Relaxed surfaces of TiSe2 (P-3m1)

Miller indices refer to the conventional cell with roughly a = 3.5 Å, c = 6.0 Å. A slab's termination, or an adsorbate's site, needn't be the most stable one. Unless it was free, the lattice is the bulk crystal's, which may come from another functional.

A (0001) slab (6 Se and 3 Ti atoms), relaxed in r2SCAN+D4:
9
Lattice="3.5482 0 0 -1.7741 3.0728 0 0 0 30.0243" pbc="T T F"
Se 1.774 1.024 7.336
Ti 0 0 8.86
Se 0 2.049 10.378
Se 1.774 1.024 13.492
Ti 0 0 15.012
Se 0 2.049 16.532
Se 1.774 1.024 19.646
Ti 0 0 21.164
Se 0 2.049 22.689
